Relaxed crystal structures

Fe2Nb5VSe20 (Pm), relaxed in r2SCAN+rVV10:
{"group": "Pm", "cell": {"a": 9.177, "b": 3.502, "c": 19.005, "beta": 90.83}, "sites": [["Fe", "1a", 0, 0, 0], ["Fe", "1a", 0.4818, 0, 0.5037], ["Nb", "1a", 0.003, 0, 0.7197], ["Nb", "1a", 0.487, 0, 0.2301], ["Nb", "1b", 0.1757, 0.5, 0.0903], ["Nb", "1b", 0.1699, 0.5, 0.3656], ["Nb", "1b", 0.6953, 0.5, 0.8595], ["V", "1b", 0.6903, 0.5, 0.5924], ["Se", "1a", -0.0053, 0, 0.1317], ["Se", "1a", -0.0049, 0, 0.3022], ["Se", "1a", -0.0032, 0, 0.4272], ["Se", "1a", 0.3926, 0, 0.0926], ["Se", "1a", 0.3847, 0, 0.3646], ["Se", "1a", 0.5124, 0, 0.8003], ["Se", "1a", 0.513, 0, 0.6306], ["Se", "1a", 0.5277, 0, 0.9249], ["Se", "1a", 0.8932, 0, 0.586], ["Se", "1a", 0.9081, 0, 0.8558], ["Se", "1b", 0.169, 0.5, 0.9603], ["Se", "1b", 0.1788, 0.5, 0.6583], ["Se", "1b", 0.177, 0.5, 0.7831], ["Se", "1b", 0.2729, 0.5, 0.2302], ["Se", "1b", 0.2756, 0.5, 0.501], ["Se", "1b", 0.6543, 0.5, 0.4648], ["Se", "1b", 0.6641, 0.5, 0.1703], ["Se", "1b", 0.662, 0.5, 0.294], ["Se", "1b", 0.7885, 0.5, 0.7233], ["Se", "1b", 0.804, 0.5, -0.0043]]}

FeNb4V3Se20 (Pm), relaxed in r2SCAN+rVV10:
{"group": "Pm", "cell": {"a": 9.197, "b": 3.5, "c": 18.855, "beta": 90.77}, "sites": [["Fe", "1a", 0.002, 0, 0.0076], ["Nb", "1a", 0.0096, 0, 0.7305], ["Nb", "1a", 0.5096, 0, 0.231], ["Nb", "1b", 0.1897, 0.5, 0.368], ["Nb", "1b", 0.6945, 0.5, 0.8679], ["V", "1a", 0.4888, 0, 0.502], ["V", "1b", 0.2037, 0.5, 0.0997], ["V", "1b", 0.7109, 0.5, 0.5968], ["Se", "1a", 0.016, 0, 0.3033], ["Se", "1a", 0.0249, 0, 0.1356], ["Se", "1a", 0.0139, 0, 0.4289], ["Se", "1a", 0.407, 0, 0.0948], ["Se", "1a", 0.4045, 0, 0.3678], ["Se", "1a", 0.517, 0, 0.8053], ["Se", "1a", 0.5218, 0, 0.9305], ["Se", "1a", 0.5259, 0, 0.6298], ["Se", "1a", 0.9099, 0, 0.5936], ["Se", "1a", 0.908, 0, 0.8663], ["Se", "1b", 0.1752, 0.5, 0.9704], ["Se", "1b", 0.1879, 0.5, 0.671], ["Se", "1b", 0.1824, 0.5, 0.7959], ["Se", "1b", 0.2955, 0.5, 0.2322], ["Se", "1b", 0.2896, 0.5, 0.5052], ["Se", "1b", 0.6741, 0.5, 0.4691], ["Se", "1b", 0.6861, 0.5, 0.1698], ["Se", "1b", 0.6838, 0.5, 0.2949], ["Se", "1b", 0.7955, 0.5, 0.731], ["Se", "1b", 0.7988, 0.5, 0.0046]]}

Nb3WSe8 (Cm), relaxed in r2SCAN+rVV10:
{"group": "Cm", "cell": {"a": 13.05, "b": 3.424, "c": 11.875, "beta": 98.8}, "sites": [["Nb", "2a", 0, 0, 0], ["Nb", "2a", 0.0009, 0, 0.4863], ["Nb", "2a", 0.5, 0, 0.7412], ["W", "2a", 0.5008, 0, 0.2374], ["Se", "2a", 0.1284, 0, 0.3406], ["Se", "2a", 0.129, 0, 0.8498], ["Se", "2a", 0.3694, 0, 0.0566], ["Se", "2a", 0.3716, 0, 0.5511], ["Se", "2a", 0.6301, 0, 0.5953], ["Se", "2a", 0.6313, 0, 0.0999], ["Se", "2a", 0.8713, 0, 0.8064], ["Se", "2a", 0.8738, 0, 0.298]]}

NbSeS (P-3m1), relaxed in r2SCAN+rVV10:
{"group": "P-3m1", "cell": {"a": 3.409, "c": 12.511}, "sites": [["Nb", "2c", 0, 0, 0.2354], ["Se", "2d", "1/3", "2/3", 0.3727], ["S", "2d", "1/3", "2/3", 0.1153]]}

NbSeS (Pnnm), relaxed in r2SCAN+rVV10:
{"group": "Pnnm", "cell": {"a": 5.887, "b": 12.541, "c": 3.413}, "sites": [["Nb", "4g", -0.0145, 0.2505, 0], ["S", "4g", 0.3203, 0.3698, 0], ["Se", "4g", 0.3186, 0.1127, 0]]}

FeNbSe3 (P21/m), relaxed in r2SCAN+rVV10:
{"group": "P2_1/m", "cell": {"a": 6.985, "b": 3.521, "c": 9.911, "beta": 115.74}, "sites": [["Fe", "2e", 0.0417, 0.25, 0.4057], ["Nb", "2e", 0.9627, 0.25, 0.8139], ["Se", "2e", 0.2203, 0.25, 0.6779], ["Se", "2e", 0.3218, 0.25, 0.3347], ["Se", "2e", 0.7747, 0.25, 0.9981]]}

FeNbSe3 (P-31c), relaxed in r2SCAN+rVV10:
{"group": "P-31c", "cell": {"a": 6.251, "c": 11.951}, "sites": [["Fe", "2b", 0, 0, 0], ["Fe", "2c", "1/3", "2/3", 0.25], ["Nb", "4f", "1/3", "2/3", 0.0094], ["Se", "12i", 0.3283, 0.0065, 0.3702]]}
